Relaxed crystal structures

TlNb6S8 (P-6), relaxed in r2SCAN:
{"group": "P-6", "cell": {"a": 9.727, "c": 3.377}, "sites": [["Tl", "1a", 0, 0, 0], ["Nb", "3j", 0.4841, 0.1093, 0], ["Nb", "3k", 0.109, 0.6215, 0.5], ["S", "1c", "1/3", "2/3", 0], ["S", "1f", "2/3", "1/3", 0.5], ["S", "3j", 0.3488, 0.2902, 0], ["S", "3k", 0.0588, 0.3443, 0.5]]}

TlFe2S2 (I4/mmm), relaxed in r2SCAN:
{"group": "I4/mmm", "cell": {"a": 3.741, "c": 14.063}, "sites": [["Tl", "2a", 0, 0, 0], ["Fe", "4d", 0, 0.5, 0.25], ["S", "4e", 0, 0, 0.3547]]}

TlS (I4/mcm), relaxed in r2SCAN:
{"group": "I4/mcm", "cell": {"a": 7.876, "c": 6.9}, "sites": [["Tl", "4a", 0, 0, 0.25], ["Tl", "4b", 0, 0.5, 0.25], ["S", "8h", 0.1716, 0.6716, 0]]}

Li5TlS4 (P-4m2), relaxed in r2SCAN:
{"group": "P-4m2", "cell": {"a": 4.049, "c": 22.931}, "sites": [["Li", "1a", 0, 0, 0], ["Li", "1b", 0.5, 0.5, 0], ["Li", "2e", 0, 0, 0.1231], ["Li", "2f", 0.5, 0.5, 0.1245], ["Li", "2e", 0, 0, 0.2444], ["Li", "2f", 0.5, 0.5, 0.2512], ["Tl", "2e", 0, 0, 0.3859], ["S", "2g", 0, 0.5, 0.0619], ["S", "2g", 0.5, 0, 0.1856], ["S", "2g", 0, 0.5, 0.3064], ["S", "2g", 0.5, 0, 0.4459]]}

Li5TlS4 (P-3m1), relaxed in r2SCAN:
{"group": "P-3m1", "cell": {"a": 4.041, "c": 26.498}, "sites": [["Li", "2d", "2/3", "1/3", 0.031], ["Li", "2c", 0, 0, 0.0928], ["Li", "2d", "1/3", "2/3", 0.1547], ["Li", "2d", "2/3", "1/3", 0.2139], ["Li", "2c", 0, 0, 0.2842], ["Tl", "2d", "2/3", "1/3", 0.3981], ["S", "2d", "1/3", "2/3", 0.0619], ["S", "2c", 0, 0, 0.1859], ["S", "2d", "2/3", "1/3", 0.306], ["S", "2d", "1/3", "2/3", 0.4417]]}

TlFe2S3 (P21/m), relaxed in r2SCAN:
{"group": "P2_1/m", "cell": {"a": 7.187, "b": 5.47, "c": 7.228, "beta": 102.9}, "sites": [["Tl", "2e", 0.1711, 0.25, 0.3471], ["Fe", "4f", 0.364, 0.5002, 0.8423], ["S", "2e", 0.1163, 0.25, 0.7907], ["S", "2e", 0.6299, 0.25, 0.8994], ["S", "2e", 0.6309, 0.25, 0.3968]]}

Li5TlS4 (Pmm2), relaxed in r2SCAN:
{"group": "Pmm2", "cell": {"a": 16.491, "b": 4.02, "c": 5.737}, "sites": [["Tl", "2e", 0.1108, 0, 0.236], ["Li", "2f", 0.2607, 0.5, 0.2752], ["Li", "2f", 0.2478, 0.5, 0.7724], ["Li", "2e", 0.3791, 0, 0.2825], ["Li", "2e", 0.3787, 0, 0.7754], ["Li", "1d", 0.5, 0.5, 0.2802], ["Li", "1d", 0.5, 0.5, 0.7805], ["S", "1a", 0, 0, 0.9497], ["S", "2f", 0.1343, 0.5, 0.5007], ["S", "2e", 0.2584, 0, 0.0268], ["S", "2f", 0.3784, 0.5, 0.5312], ["S", "1c", 0.5, 0, 0.0298]]}

TlCu4S3 (P4/mmm), relaxed in r2SCAN:
{"group": "P4/mmm", "cell": {"a": 3.857, "c": 9.411}, "sites": [["Tl", "1a", 0, 0, 0], ["Cu", "4i", 0, 0.5, 0.3421], ["S", "1b", 0, 0, 0.5], ["S", "2h", 0.5, 0.5, 0.2107]]}

Li5TlS4 (R-3m), relaxed in r2SCAN:
{"group": "R-3m", "cell": {"a": 4.042, "c": 79.49}, "sites": [["Li", "6c", 0, 0, 0.323], ["Li", "6c", 0, 0, 0.0309], ["Li", "6c", 0, 0, 0.3849], ["Li", "6c", 0, 0, 0.2621], ["Li", "6c", 0, 0, 0.0948], ["Tl", "6c", 0, 0, 0.2007], ["S", "6c", 0, 0, 0.354], ["S", "6c", 0, 0, 0.062], ["S", "6c", 0, 0, 0.2314], ["S", "6c", 0, 0, 0.1472]]}
